Relaxed structures: I41/amd NbBO4(100) on C2/m AlNbO4(001)

2 cells of NbBO4(100) on 3 of AlNbO4(001), with [011] along [1-30]; the film is strained by +2.7% and −2.6% in the plane and −0.5% along its normal. The learned potential PET-MAD placed the film on the substrate, for up to three pairs of terminations. DFT then relaxed up to 6 Å on each side of the interface, with the rest of the substrate held and the rest of the film rigid, and the same atoms of each slab alone.

The interface (18 Al, 24 B, 42 Nb and 168 O atoms), relaxed in r2SCAN+rVV10:
252
Lattice="-5.6323 -6.0536 0 5.6323 -6.0536 0 0 0 50.4" pbc="T T F"
O -1.879 -10.065 7.228
O 1.876 -10.065 7.228
O -0.001 -4.011 7.228
O -3.755 -7.833 7.361
O 0 -7.834 7.361
O 3.755 -7.834 7.361
O -1.877 -6.278 7.484
O 1.878 -6.278 7.484
O 0 -0.225 7.484
Al -1.877 -8.267 7.609
Al 1.878 -8.267 7.609
Al 0.001 -2.213 7.609
Nb -3.755 -5.75 7.875
Nb -0.001 -5.75 7.875
Nb 3.754 -5.75 7.875
O -1.879 -8.369 9.398
O 1.876 -8.369 9.398
O -0.001 -2.315 9.398
O -3.756 -5.618 9.664
O -0.001 -5.618 9.664
O 3.754 -5.618 9.664
Nb -1.88 -8.224 11.181
Nb 1.875 -8.224 11.181
Nb -0.003 -2.171 11.181
O -3.756 -7.699 11.379
O -0.002 -7.699 11.379
O 3.753 -7.699 11.379
Al -3.755 -5.762 11.514
Al 0 -5.762 11.514
Al 3.755 -5.762 11.514
O -1.877 -6.107 11.737
O 1.878 -6.106 11.737
O 0.001 -0.053 11.737
O -1.879 -9.992 11.769
O 1.876 -9.992 11.769
O -0.001 -3.939 11.769
O -1.877 -8.058 13.464
O 1.877 -8.058 13.464
O -3.755 -5.881 13.495
O 0 -5.881 13.495
O 3.755 -5.881 13.495
O 0 -2.005 13.464
Al -1.877 -6.231 13.705
Al 1.877 -6.231 13.705
Al 0 -0.178 13.705
O 0 -10.35 13.873
O -1.877 -4.296 13.873
O 1.877 -4.296 13.873
Nb -1.877 -9.824 14.08
Nb 1.877 -9.824 14.08
Nb 0 -3.77 14.08
O -1.877 -6.386 15.532
O 1.877 -6.386 15.532
O 0 -0.332 15.532
O -1.877 -9.683 15.867
O 1.877 -9.683 15.867
O 0 -3.629 15.867
Nb -1.877 -6.245 17.319
Nb 1.877 -6.245 17.319
Nb 0 -0.191 17.319
O -3.755 -5.719 17.526
O 0 -5.719 17.526
O 3.755 -5.719 17.526
Al -1.877 -9.837 17.694
Al 1.877 -9.837 17.694
Al 0 -3.784 17.694
O 0 -10.188 17.904
O -1.877 -8.01 17.935
O 1.877 -8.01 17.935
O -1.877 -4.134 17.904
O 1.877 -4.134 17.904
O 0 -1.957 17.935
O -1.87 -9.919 19.648
O -1.87 -6.078 19.561
O 1.892 -6.082 19.634
O 1.849 -9.967 19.682
O 5.626 -6.054 19.719
O 0.019 -3.922 19.66
Al -1.882 -4.254 19.814
O -1.869 -2.343 19.838
Al 1.9 -4.258 19.904
Al -0.033 -10.289 19.973
O 0.021 -8.354 20.136
O 1.886 -2.288 20.109
Nb 1.935 -7.855 20.242
Nb -1.862 -7.815 20.228
Nb -0.026 -1.816 20.212
O -1.985 -4.453 21.619
O 2.029 -4.418 21.708
O -0.341 -10.306 21.897
O 2.305 -7.838 21.992
O -1.812 -7.366 21.983
O -0.295 -1.899 21.969
Nb -2.053 -4.034 23.338
O 1.141 -6.29 23.459
Nb 1.731 -4.559 23.488
O 1.635 -9.598 23.551
Al -2.374 -7.383 23.641
O -5.454 -6.217 23.637
O -0.159 -3.83 23.645
O 1.887 -2.378 23.559
Nb -0.159 -10.546 23.684
Al 0.144 -1.967 23.764
Al 1.876 -7.82 23.893
O -2.298 -5.653 24.263
O 3.527 -4.784 24.417
O -1.923 -2.139 24.362
O -1.281 -8.315 24.617
O 0.924 -8.01 25.492
O -4.486 -4.917 25.605
O 1.266 -4.928 25.587
O 0.506 -2.007 25.574
Nb -1.08 -8.055 26.5
O -3.053 -6.981 26.48
O -0.74 -6.126 26.542
O -0.831 -3.98 26.529
O 4.839 -6.094 26.584
B 0.245 -5.011 26.591
Nb 3.017 -4.975 26.64
O 2.601 -3.067 26.626
B 1.569 -2.012 26.594
B 0.241 -11.083 26.681
O -0.745 -9.982 26.705
O 2.648 -9.159 26.723
B 1.672 -8.045 26.674
O 2.669 -6.952 26.677
Nb -2.663 -5.073 26.662
Nb -1.199 -1.998 26.682
O 0.662 -8.044 27.729
O -4.445 -5.111 27.8
O 1.157 -5.025 27.769
O 0.651 -2 27.756
O -1.611 -8.036 28.595
O -2.177 -5.071 28.596
O 3.446 -5.035 28.612
O -1.595 -2.009 28.626
O -0.227 -10.003 29.723
O 2.067 -9.164 29.708
B -2.566 -8.061 29.696
Nb 0.195 -8.063 29.706
B 3.04 -8.065 29.735
O -3.57 -6.973 29.736
O 2.061 -6.976 29.72
O -0.224 -6.125 29.744
O 5.4 -6.135 29.739
B -1.204 -5.044 29.729
Nb 1.619 -5.035 29.723
B 4.418 -5.037 29.727
O -0.236 -3.941 29.724
O 2.065 -3.103 29.717
Nb 0.228 -2.01 29.737
Nb -4.012 -5.043 29.751
O -1.621 -8.065 30.832
O -2.179 -5.038 30.832
O 3.454 -5.038 30.832
O -1.621 -2.011 30.832
O 0.638 -8.065 31.707
O -4.437 -5.037 31.707
O 1.196 -5.037 31.707
O 0.638 -2.012 31.707
B 0.227 -11.091 32.816
O -0.766 -10.004 32.817
O 2.599 -9.151 32.816
Nb -1.195 -8.065 32.816
B 1.606 -8.065 32.816
O -3.034 -6.977 32.816
O 2.598 -6.977 32.816
O -0.765 -6.125 32.816
O 4.867 -6.125 32.816
Nb -2.604 -5.038 32.816
B 0.227 -5.037 32.816
Nb 3.028 -5.038 32.816
O -0.766 -3.951 32.817
O 2.599 -3.097 32.816
Nb -1.195 -2.011 32.816
B 1.606 -2.011 32.816
O 0.637 -8.065 33.925
O -4.437 -5.038 33.925
O 1.195 -5.038 33.925
O 0.637 -2.011 33.925
O -1.621 -8.064 34.8
O -2.178 -5.038 34.8
O 3.454 -5.038 34.8
O -1.621 -2.011 34.8
O -0.218 -10.004 35.909
O 2.051 -9.151 35.909
B -2.589 -8.064 35.909
Nb 0.212 -8.065 35.91
B 3.043 -8.064 35.909
O -3.582 -6.978 35.91
O 2.05 -6.978 35.91
O -0.217 -6.124 35.91
O 5.415 -6.124 35.91
Nb -4.011 -5.038 35.909
B -1.21 -5.038 35.909
Nb 1.621 -5.038 35.909
B 4.422 -5.038 35.909
O -0.218 -3.95 35.909
O 2.051 -3.098 35.909
Nb 0.212 -2.011 35.91
O -1.621 -8.065 37.018
O -2.179 -5.038 37.018
O 3.454 -5.038 37.018
O -1.621 -2.011 37.018
O 0.638 -8.065 37.893
O -4.437 -5.037 37.893
O 1.196 -5.037 37.893
O 0.638 -2.012 37.893
B 0.231 -11.092 38.995
O -0.749 -10 38.991
O 2.583 -9.157 38.991
Nb -1.204 -8.065 39
B 1.601 -8.066 38.997
O -3.05 -6.974 38.991
O 2.582 -6.974 38.991
O -0.749 -6.13 38.99
O 4.884 -6.13 38.99
Nb -2.594 -5.039 39
B 0.231 -5.039 38.995
Nb 3.038 -5.039 39
O -0.749 -3.946 38.991
O 2.583 -3.103 38.991
Nb -1.204 -2.012 39
B 1.601 -2.013 38.997
O 0.62 -8.067 40.118
O -4.419 -5.035 40.117
O 1.214 -5.035 40.117
O 0.62 -2.014 40.118
O -2.125 -5.039 40.95
O 3.507 -5.039 40.95
O -1.674 -8.067 40.952
O -1.674 -2.014 40.952
Nb 0.112 -8.067 42.056
Nb -3.911 -5.038 42.054
Nb 1.721 -5.038 42.054
Nb 0.113 -2.013 42.056
O -0.185 -10.024 42.239
O 2.017 -9.132 42.239
B -2.57 -8.066 42.224
B 3.063 -8.066 42.224
O -3.616 -6.998 42.238
O 2.016 -6.998 42.238
O -0.182 -6.106 42.238
O 5.451 -6.106 42.238
B -1.227 -5.041 42.224
B 4.405 -5.041 42.224
O -0.185 -3.971 42.239
O 2.017 -3.079 42.239
O -1.508 -8.064 43.168
O -2.29 -5.041 43.166
O 3.342 -5.041 43.166
O -1.508 -2.01 43.168

The strained slab of I41/amd NbBO4(100) alone (24 B, 24 Nb and 96 O atoms), relaxed in r2SCAN+rVV10:
144
Lattice="-5.6323 -6.0536 0 5.6323 -6.0536 0 0 0 30.72" pbc="T T F"
O 0.522 -8.054 6.571
O -4.316 -5.027 6.572
O 1.316 -5.027 6.571
O 0.522 -2.001 6.572
B 0.242 -11.081 7.512
O -0.805 -10.017 7.479
O 2.643 -9.118 7.479
B 1.596 -8.054 7.512
O -2.989 -6.99 7.479
O 2.643 -6.99 7.479
O -0.805 -6.092 7.478
O 4.826 -6.092 7.478
B 0.242 -5.027 7.512
O -0.805 -3.963 7.479
O 2.643 -3.065 7.479
B 1.596 -2.001 7.513
Nb -1.099 -8.054 7.665
Nb -2.696 -5.027 7.665
Nb 2.937 -5.027 7.665
Nb -1.099 -2.001 7.665
O 0.705 -8.054 8.773
O -4.5 -5.027 8.773
O 1.132 -5.027 8.773
O 0.705 -2 8.773
O -1.594 -8.054 9.603
O -2.201 -5.027 9.603
O 3.431 -5.027 9.602
O -1.594 -2 9.603
O -0.235 -9.986 10.729
O 2.072 -9.149 10.728
B -2.581 -8.054 10.729
Nb 0.227 -8.054 10.725
B 3.051 -8.054 10.73
O -3.56 -6.959 10.729
O 2.072 -6.959 10.729
O -0.235 -6.122 10.729
O 5.397 -6.122 10.73
Nb -4.022 -5.027 10.725
B -1.214 -5.027 10.73
Nb 1.61 -5.027 10.725
B 4.418 -5.027 10.73
O -0.235 -3.932 10.729
O 2.072 -3.095 10.729
Nb 0.227 -2 10.725
O -1.619 -8.054 11.829
O -2.177 -5.027 11.829
O 3.456 -5.027 11.829
O -1.619 -2 11.829
O 0.64 -8.054 12.704
O -4.435 -5.027 12.704
O 1.198 -5.027 12.704
O 0.64 -2.001 12.704
B 0.229 -11.08 13.813
O -0.763 -9.993 13.815
O 2.601 -9.14 13.814
Nb -1.193 -8.054 13.814
B 1.608 -8.053 13.814
O -3.032 -6.966 13.814
O 2.6 -6.966 13.814
O -0.763 -6.114 13.813
O 4.87 -6.114 13.813
Nb -2.602 -5.027 13.814
B 0.229 -5.027 13.813
Nb 3.03 -5.027 13.814
O -0.764 -3.94 13.815
O 2.601 -3.086 13.814
Nb -1.193 -2 13.814
B 1.608 -2 13.814
O 0.639 -8.054 14.922
O -4.435 -5.027 14.923
O 1.197 -5.027 14.923
O 0.639 -2 14.922
O -1.619 -8.053 15.798
O -2.176 -5.027 15.798
O 3.456 -5.027 15.798
O -1.618 -2 15.798
O -0.216 -9.993 16.907
O 2.053 -9.14 16.907
B -2.587 -8.053 16.907
Nb 0.214 -8.054 16.907
B 3.045 -8.053 16.907
O -3.58 -6.966 16.908
O 2.053 -6.966 16.908
O -0.215 -6.113 16.907
O 5.417 -6.113 16.907
Nb -4.009 -5.027 16.907
B -1.208 -5.027 16.907
Nb 1.624 -5.027 16.907
B 4.424 -5.027 16.907
O -0.216 -3.939 16.907
O 2.053 -3.087 16.907
Nb 0.214 -2 16.907
O -1.619 -8.054 18.016
O -2.177 -5.027 18.016
O 3.456 -5.027 18.016
O -1.619 -2 18.016
O 0.64 -8.054 18.891
O -4.435 -5.027 18.891
O 1.198 -5.027 18.891
O 0.64 -2.001 18.891
B 0.233 -11.082 19.993
O -0.747 -9.989 19.989
O 2.585 -9.146 19.989
Nb -1.202 -8.054 19.998
B 1.603 -8.055 19.995
O -3.048 -6.963 19.989
O 2.584 -6.963 19.989
O -0.747 -6.119 19.987
O 4.886 -6.119 19.987
Nb -2.592 -5.028 19.998
B 0.233 -5.028 19.993
Nb 3.041 -5.028 19.998
O -0.747 -3.936 19.989
O 2.585 -3.092 19.989
Nb -1.202 -2.001 19.998
B 1.603 -2.002 19.995
O 0.622 -8.056 21.116
O -4.417 -5.024 21.115
O 1.216 -5.024 21.115
O 0.622 -2.002 21.116
O -1.672 -8.056 21.95
O -2.123 -5.028 21.947
O 3.509 -5.028 21.947
O -1.672 -2.002 21.95
Nb 0.115 -8.056 23.054
Nb -3.909 -5.027 23.052
Nb 1.723 -5.027 23.052
Nb 0.115 -2.002 23.054
O -0.183 -10.013 23.237
O 2.019 -9.121 23.237
B -2.567 -8.055 23.222
B 3.065 -8.055 23.222
O -3.614 -6.987 23.235
O 2.018 -6.987 23.235
O -0.18 -6.095 23.236
O 5.453 -6.095 23.236
B -1.225 -5.03 23.222
B 4.407 -5.03 23.222
O -0.183 -3.96 23.237
O 2.019 -3.068 23.237
O -1.506 -8.053 24.166
O -2.288 -5.03 24.163
O 3.345 -5.03 24.163
O -1.506 -1.999 24.166
